Relaxed structures: Ti2Cr2C3

Films of Ti2Cr2C3 with (001) faces were cut to different thicknesses. Each has the bulk's composition, and bare surfaces. Indices refer to the conventional cell of the ordered crystal (C2/m). The in-plane lattice was held at the bulk's, and all atoms relaxed.

The (001) surface of Ti2Cr2C3 (C2/m), 4.8 Å film, relaxed in r2SCAN (doubtful: the cells may be in different spin or electronic states, so their differences needn't come from the stated change):
7
Lattice="2.9707 0 0 -1.4853 5.0611 0 0 0 16.2836" pbc="T T F"
Cr 1.485 2.479 6.624
C 0 1.295 6.762
Ti 0 4.924 7.44
C 1.485 3.514 8.142
Ti 0 2.104 8.844
C 1.485 0.671 9.521
Cr 1.485 4.549 9.66

The (001) surface of Ti2Cr2C3 (C2/m), 4.8 Å film, relaxed in PBEsol:
7
Lattice="2.9436 0 0 -1.4718 5.0233 0 0 0 16.2836" pbc="T T F"
Cr 1.472 2.465 6.619
C 0 1.28 6.764
Ti 0 4.888 7.448
C 1.472 3.488 8.142
Ti 0 2.087 8.835
C 1.472 0.672 9.519
Cr 1.472 4.51 9.664

The (001) surface of Ti2Cr2C3 (C2/m), 9.6 Å film, spin-polarized, relaxed in r2SCAN (doubtful):
14
Lattice="2.9707 0 0 -1.4853 5.0611 0 0 0 21.0994" pbc="T T F"
Cr 1.485 2.462 6.49
C 0 1.277 6.768
Ti 0 4.938 7.475
C 1.485 3.514 8.082
Ti 0 2.151 8.866
C 1.485 0.677 9.381
Cr 1.485 4.515 9.784
Cr 1.485 0.966 11.315
C 1.485 4.804 11.718
Ti 0 3.33 12.234
C 1.485 1.967 13.017
Ti 0 0.543 13.624
C 0 4.204 14.332
Cr 1.485 3.019 14.609

The (001) surface of Ti2Cr2C3 (C2/m), 14.4 Å film, spin-polarized, relaxed in r2SCAN (doubtful):
21
Lattice="2.9707 0 0 -1.4853 5.0611 0 0 0 25.9153" pbc="T T F"
Cr 1.485 2.391 6.434
C 0 1.206 6.721
Ti 0 4.865 7.443
C 1.485 3.446 8.036
Ti 0 2.088 8.79
C 1.485 0.628 9.341
Cr 1.485 4.456 9.756
Cr 1.485 0.964 11.294
C 1.485 4.821 11.706
Ti 0 3.359 12.263
C 1.485 1.967 12.958
Ti 0 0.575 13.652
C 0 4.174 14.209
Cr 1.485 2.969 14.621
Cr 0 4.539 16.159
C 1.485 3.306 16.574
Ti 0 1.846 17.125
C 1.485 0.488 17.88
Ti 1.485 4.13 18.473
C 0 2.728 19.194
Cr 1.485 1.543 19.481

The (001) surface of Ti2Cr2C3 (C2/m), 14.4 Å film, spin-polarized, relaxed in PBEsol:
21
Lattice="2.9436 0 0 -1.4718 5.0233 0 0 0 25.9153" pbc="T T F"
Cr 1.472 2.471 6.588
C 0 1.3 6.803
Ti 0 4.908 7.484
C 1.472 3.486 8.121
Ti 0 2.126 8.905
C 1.472 0.667 9.39
Cr 1.472 4.478 9.785
Cr 1.472 0.96 11.317
C 1.472 4.785 11.719
Ti 0 3.338 12.246
C 1.472 1.952 12.958
Ti 0 0.567 13.669
C 0 4.143 14.196
Cr 1.472 2.944 14.598
Cr 0 4.449 16.13
C 1.472 3.237 16.525
Ti 0 1.778 17.01
C 1.472 0.419 17.794
Ti 1.472 4.019 18.432
C 0 2.604 19.112
Cr 1.472 1.434 19.327
